Relaxed surfaces of IrTi2O6 (P42/mnm)

Miller indices refer to the conventional cell with roughly a = 4.6 Å, c = 9.1 Å. A slab's termination, or an adsorbate's site, needn't be the most stable one. Unless it was free, the lattice is the bulk crystal's, which may come from another functional.

A (110) slab (8 Ir, 48 O and 16 Ti atoms, net moment 8 μB), relaxed in r2SCAN:
72
Lattice="6.5242 0 0 0 8.9296 0 0 0 27.0952" pbc="T T F"
O 0 0 7.324
O 0 2.975 7.332
O 0 5.954 7.332
Ti 0 1.474 8.383
Ti 0 7.456 8.383
O 2.008 1.543 8.501
O 4.516 1.543 8.501
Ir 0 4.465 8.515
O 2.032 4.465 8.501
O 4.492 4.465 8.501
O 2.008 7.387 8.501
O 4.516 7.387 8.501
Ir 3.262 0 8.768
Ti 3.262 2.961 8.847
Ti 3.262 5.969 8.847
O 0 0 9.865
O 0 2.989 9.876
O 0 5.94 9.876
O 3.262 0 10.634
O 3.262 2.95 10.644
O 3.262 5.98 10.644
Ti 0 2.962 11.748
Ti 0 5.968 11.748
Ir 0 0 11.791
O 1.319 1.511 11.877
O 5.205 1.511 11.877
O 1.269 4.465 11.887
O 5.255 4.465 11.887
O 1.319 7.418 11.877
O 5.205 7.418 11.877
Ir 3.262 4.465 11.964
Ti 3.262 1.536 12.092
Ti 3.262 7.394 12.092
O 3.262 0 13.241
O 3.262 2.946 13.277
O 3.262 5.984 13.277
O 0 2.946 13.819
O 0 5.984 13.819
O 0 0 13.854
Ti 0 1.536 15.003
Ti 0 7.394 15.003
Ir 0 4.465 15.131
O 1.943 1.511 15.218
O 4.581 1.511 15.218
O 1.993 4.465 15.208
O 4.531 4.465 15.208
O 1.943 7.418 15.218
O 4.581 7.418 15.218
Ir 3.262 0 15.304
Ti 3.262 2.962 15.348
Ti 3.262 5.968 15.348
O 0 0 16.462
O 0 2.95 16.452
O 0 5.98 16.452
O 3.262 0 17.23
O 3.262 2.989 17.219
O 3.262 5.94 17.219
Ti 0 2.961 18.248
Ti 0 5.969 18.248
Ir 0 0 18.327
O 1.254 1.543 18.594
O 5.271 1.543 18.594
O 1.23 4.465 18.594
Ir 3.262 4.465 18.58
O 5.294 4.465 18.594
O 1.254 7.387 18.594
O 5.271 7.387 18.594
Ti 3.262 1.474 18.713
Ti 3.262 7.456 18.713
O 3.262 0 19.771
O 3.262 2.975 19.763
O 3.262 5.954 19.763
